Relaxed structures: Pm-3m CoAl(110) on Pm-3n Nb3Te(110)

11 cells of CoAl(110) on 3 of Nb3Te(110), with [1-13] along [1-11]; the film is strained by −2.6% and −2.6% in the plane and +1.1% along its normal. The learned potential PET-MAD placed the film on the substrate, for up to three pairs of terminations. DFT then relaxed up to 6 Å on each side of the interface, with the rest of the substrate held and the rest of the film rigid, and the same atoms of each slab alone.

The interface (66 Al, 66 Co, 72 Nb and 24 Te atoms), relaxed in r2SCAN+rVV10:
228
Lattice="5.2535 7.4296 0 -10.5071 7.4296 0 0 0 40.32" pbc="T T F"
Te 0.001 0.013 7.179
Te -2.631 3.704 7.184
Te -5.252 7.442 7.179
Te 0.001 7.442 7.179
Te -7.885 11.133 7.184
Te -2.631 11.133 7.184
Nb -5.258 4.557 8.155
Nb -0.004 4.557 8.155
Nb -7.877 6.591 8.155
Nb -2.624 6.591 8.155
Nb 2.63 6.591 8.155
Nb -5.258 11.987 8.155
Nb -1.311 1.857 9.097
Nb 1.315 1.858 9.099
Nb -6.564 9.287 9.097
Nb -3.939 9.288 9.099
Nb -1.311 9.287 9.097
Nb 1.315 9.288 9.099
Nb -2.626 4.691 9.938
Nb 2.628 4.691 9.938
Nb -5.254 6.457 9.934
Nb -0.001 6.457 9.934
Nb -2.626 12.121 9.938
Nb -5.254 13.887 9.934
Te -5.253 3.717 10.9
Te 0.001 3.717 10.9
Te -7.88 7.431 10.901
Te -2.627 7.431 10.901
Te 2.627 7.431 10.901
Te -5.253 11.147 10.9
Nb 0 0.93 11.8
Nb -2.626 2.784 11.799
Nb -5.254 8.36 11.8
Nb 0 8.36 11.8
Nb -7.879 10.214 11.799
Nb -2.626 10.214 11.799
Nb -6.567 5.572 12.739
Nb -3.94 5.572 12.739
Nb -1.313 5.572 12.739
Nb 1.313 5.572 12.739
Nb 3.94 5.572 12.739
Nb -3.94 13.002 12.739
Nb 0 2.786 13.668
Nb -7.88 8.358 13.668
Nb -2.627 8.358 13.668
Nb 2.627 8.358 13.668
Nb -5.253 10.216 13.668
Nb 0 10.216 13.668
Te 0 0 14.597
Te -2.627 3.715 14.597
Te 2.627 3.715 14.597
Te -5.253 7.43 14.597
Te 0 7.43 14.597
Te -2.627 11.144 14.597
Nb -5.253 4.644 15.525
Nb 0 4.644 15.525
Nb -7.88 6.501 15.525
Nb -2.627 6.501 15.525
Nb 2.627 6.501 15.525
Nb -5.253 12.073 15.525
Nb 1.313 1.857 16.436
Nb -3.935 9.28 16.445
Nb -1.313 9.287 16.442
Nb 1.309 9.293 16.445
Nb -1.308 1.848 16.464
Nb -6.572 9.295 16.464
Nb -2.627 4.633 17.4
Nb 2.649 4.622 17.402
Nb -5.253 6.511 17.399
Nb 0.003 6.518 17.379
Nb -2.629 12.055 17.379
Nb -5.276 13.951 17.402
Te 0.012 3.763 18.25
Te -7.891 7.38 18.25
Te -5.265 3.729 18.286
Te -2.614 7.414 18.286
Te 2.611 7.373 18.328
Te -5.236 11.199 18.326
Nb -2.638 2.771 19.233
Nb -5.241 8.372 19.231
Nb -0.006 0.938 19.27
Nb 0.026 8.374 19.279
Nb -7.873 10.204 19.269
Nb -2.652 10.198 19.278
Nb -6.569 5.585 20.229
Nb -3.939 5.572 20.218
Nb -1.31 5.557 20.23
Nb -6.567 12.998 20.297
Nb 1.326 5.555 20.381
Nb -3.951 13.014 20.382
Nb 0.171 2.972 20.899
Nb -8.053 8.168 20.899
Nb -2.418 8.205 20.99
Nb 2.654 8.323 21.026
Nb -5.28 10.252 21.024
Nb -0.208 10.369 20.99
Co -2.439 3.542 21.627
Co -5.439 7.606 21.621
Al 0.23 7.606 22.295
Al -2.858 10.956 22.296
Co 2.016 5.978 22.839
Co -4.644 12.58 22.84
Co -5.995 4.479 22.941
Al -0.251 4.878 22.882
Al -7.629 6.251 22.881
Co -1.889 6.645 22.934
Al 4.243 6.907 22.903
Al -6.871 11.65 22.904
Co 1.484 3.148 22.956
Al -3.94 5.558 23.017
Co -9.365 7.978 22.956
Co -1.316 9.278 23.083
Al -0.797 2.195 23.172
Al -7.083 8.932 23.174
Al -3.653 8.24 23.253
Co 2.422 8.511 23.278
Co -5.048 10.043 23.275
Al 1.024 10.31 23.253
Al 1.788 4.553 24.952
Al -2.032 5.176 24.962
Al -5.849 5.949 24.963
Co 0.098 6.23 24.959
Al -1.549 7.913 25.043
Al -9.194 9.277 25.029
Al -1.079 10.64 25.045
Co -2.725 12.325 24.959
Co -6.567 12.992 25.028
Al -4.415 14.002 24.952
Co -0.857 0.81 25.091
Al -2.506 2.552 25.146
Co -0.328 3.541 25.1
Al 2.24 7.187 25.102
Co -7.553 7.584 25.099
Al -5.374 8.573 25.146
Co 0.587 8.92 25.122
Co -3.214 9.633 25.121
Co -7.023 10.315 25.092
Al -4.866 11.367 25.1
Co -4.211 4.256 25.151
Co -3.67 6.868 25.151
Al -0.585 2.182 27.087
Co 1.563 3.208 27.077
Co -2.263 3.883 27.09
Co -6.099 4.561 27.085
Al -0.114 4.895 27.056
Al -3.94 5.562 27.116
Co 2.026 5.885 27.075
Al -7.766 6.229 27.056
Co -1.781 6.563 27.085
Al 4.179 6.907 27.077
Co -5.617 7.241 27.09
Al 0.348 7.574 27.076
Co -9.443 7.916 27.077
Al -3.45 8.269 27.093
Co 2.505 8.588 27.108
Al -7.295 8.943 27.087
Co -1.313 9.277 27.096
Co -5.132 9.966 27.108
Al 0.824 10.285 27.094
Al -2.974 10.98 27.075
Al -6.805 11.648 27.077
Co -4.653 12.669 27.074
Co -0.836 0.834 29.096
Al -2.508 2.523 29.111
Co -0.358 3.536 29.096
Co -4.179 4.211 29.096
Al 1.791 4.549 29.111
Al -2.03 5.224 29.111
Al -5.851 5.9 29.111
Co 0.12 6.238 29.096
Co -3.701 6.913 29.096
Al 2.268 7.251 29.111
Co -7.522 7.588 29.096
Al -1.552 7.926 29.111
Al -5.373 8.601 29.111
Co 0.597 8.939 29.096
Al -9.194 9.277 29.111
Co -3.224 9.615 29.096
Co -7.044 10.29 29.096
Al -1.075 10.628 29.111
Al -4.896 11.303 29.111
Co -2.746 12.316 29.096
Co -6.567 12.992 29.096
Al -4.418 14.005 29.111
Al -0.597 2.185 31.116
Co 1.552 3.198 31.079
Co -2.269 3.873 31.079
Co -6.089 4.549 31.079
Al -0.12 4.887 31.116
Al -3.94 5.562 31.116
Co 2.03 5.899 31.079
Al -7.761 6.238 31.116
Co -1.791 6.575 31.079
Al 4.179 6.913 31.116
Co -5.612 7.25 31.079
Al 0.358 7.589 31.116
Co -9.433 7.926 31.079
Al -3.463 8.264 31.116
Co 2.507 8.601 31.079
Al -7.284 8.94 31.116
Co -1.314 9.277 31.079
Co -5.134 9.952 31.079
Al 0.835 10.29 31.116
Al -2.985 10.966 31.116
Al -6.806 11.641 31.116
Co -4.657 12.654 31.079
Co -0.837 0.835 33.026
Co -0.36 3.536 33.026
Co -4.18 4.212 33.026
Co 0.118 6.238 33.026
Co -3.703 6.913 33.026
Co -7.524 7.589 33.026
Co 0.595 8.94 33.026
Co -3.225 9.615 33.026
Co -7.046 10.29 33.026
Co -2.748 12.317 33.026
Co -6.568 12.992 33.026
Al -2.508 2.526 33.222
Al 1.79 4.552 33.222
Al -2.031 5.227 33.222
Al -5.852 5.903 33.222
Al 2.268 7.254 33.222
Al -1.553 7.929 33.222
Al -5.374 8.604 33.222
Al -9.195 9.28 33.222
Al -1.076 10.631 33.222
Al -4.896 11.306 33.222
Al -4.419 14.008 33.222

The strained slab of Pm-3m CoAl(110) alone (66 Al and 66 Co atoms), relaxed in r2SCAN+rVV10:
132
Lattice="5.2535 7.4296 0 -10.5071 7.4296 0 0 0 24" pbc="T T F"
Al -0.595 2.183 6.805
Al -0.118 4.885 6.805
Al -3.938 5.56 6.805
Al -7.759 6.236 6.805
Al 4.181 6.911 6.805
Al 0.36 7.587 6.805
Al -3.461 8.262 6.805
Al -7.282 8.937 6.805
Al 0.837 10.288 6.805
Al -2.983 10.964 6.805
Al -6.804 11.639 6.805
Co 1.554 3.196 7.038
Co -2.267 3.872 7.038
Co -6.088 4.547 7.038
Co 2.031 5.898 7.038
Co -1.789 6.574 7.038
Co -5.61 7.249 7.038
Co -9.431 7.924 7.038
Co 2.509 8.6 7.038
Co -1.312 9.275 7.038
Co -5.132 9.951 7.038
Co -4.655 12.652 7.038
Co -0.834 0.832 8.979
Al -2.505 2.521 8.957
Co -0.356 3.534 8.979
Co -4.177 4.21 8.979
Al 1.793 4.547 8.957
Al -2.028 5.223 8.957
Al -5.849 5.898 8.957
Co 0.121 6.236 8.979
Co -3.699 6.911 8.979
Al 2.27 7.249 8.957
Co -7.52 7.587 8.979
Al -1.55 7.924 8.957
Al -5.371 8.6 8.957
Co 0.599 8.937 8.979
Al -9.192 9.275 8.957
Co -3.222 9.613 8.979
Co -7.043 10.288 8.979
Al -1.073 10.626 8.957
Al -4.893 11.301 8.957
Co -2.744 12.314 8.979
Co -6.565 12.99 8.979
Al -4.416 14.003 8.957
Al -0.595 2.183 10.973
Co 1.554 3.196 10.989
Co -2.267 3.872 10.989
Co -6.087 4.547 10.989
Al -0.118 4.885 10.973
Al -3.938 5.56 10.973
Co 2.032 5.898 10.989
Al -7.759 6.236 10.973
Co -1.789 6.573 10.989
Al 4.181 6.911 10.973
Co -5.61 7.249 10.989
Al 0.36 7.587 10.973
Co -9.431 7.924 10.989
Al -3.461 8.262 10.973
Co 2.509 8.6 10.989
Al -7.281 8.937 10.973
Co -1.312 9.275 10.989
Co -5.132 9.95 10.989
Al 0.838 10.288 10.973
Al -2.983 10.964 10.973
Al -6.804 11.639 10.973
Co -4.655 12.652 10.989
Co -0.834 0.832 12.993
Al -2.506 2.521 13.008
Co -0.356 3.534 12.993
Co -4.177 4.209 12.993
Al 1.793 4.547 13.008
Al -2.028 5.223 13.008
Al -5.849 5.898 13.008
Co 0.121 6.236 12.993
Co -3.699 6.911 12.993
Al 2.27 7.249 13.008
Co -7.52 7.587 12.993
Al -1.551 7.924 13.008
Al -5.371 8.6 13.008
Co 0.599 8.937 12.993
Al -9.192 9.275 13.008
Co -3.222 9.613 12.993
Co -7.042 10.288 12.993
Al -1.073 10.626 13.008
Al -4.894 11.301 13.008
Co -2.744 12.315 12.993
Co -6.565 12.99 12.993
Al -4.416 14.003 13.008
Al -0.595 2.183 15.014
Co 1.554 3.196 14.976
Co -2.267 3.871 14.976
Co -6.088 4.547 14.976
Al -0.118 4.885 15.014
Al -3.939 5.561 15.014
Co 2.031 5.898 14.976
Al -7.759 6.236 15.014
Co -1.789 6.573 14.976
Al 4.18 6.911 15.014
Co -5.61 7.248 14.976
Al 0.36 7.587 15.014
Co -9.431 7.924 14.976
Al -3.461 8.262 15.014
Co 2.509 8.599 14.976
Al -7.282 8.938 15.014
Co -1.312 9.275 14.976
Co -5.132 9.95 14.976
Al 0.837 10.288 15.014
Al -2.983 10.964 15.014
Al -6.804 11.639 15.014
Co -4.655 12.652 14.976
Co -0.835 0.833 16.923
Co -0.358 3.534 16.923
Co -4.179 4.21 16.923
Co 0.12 6.236 16.923
Co -3.701 6.911 16.923
Co -7.522 7.587 16.923
Co 0.597 8.938 16.923
Co -3.223 9.613 16.923
Co -7.044 10.289 16.923
Co -2.746 12.315 16.923
Co -6.567 12.99 16.923
Al -2.507 2.524 17.119
Al 1.792 4.55 17.119
Al -2.029 5.225 17.119
Al -5.85 5.901 17.119
Al 2.269 7.252 17.119
Al -1.551 7.927 17.119
Al -5.372 8.602 17.119
Al -9.193 9.278 17.119
Al -1.074 10.629 17.119
Al -4.895 11.304 17.119
Al -4.417 14.006 17.119
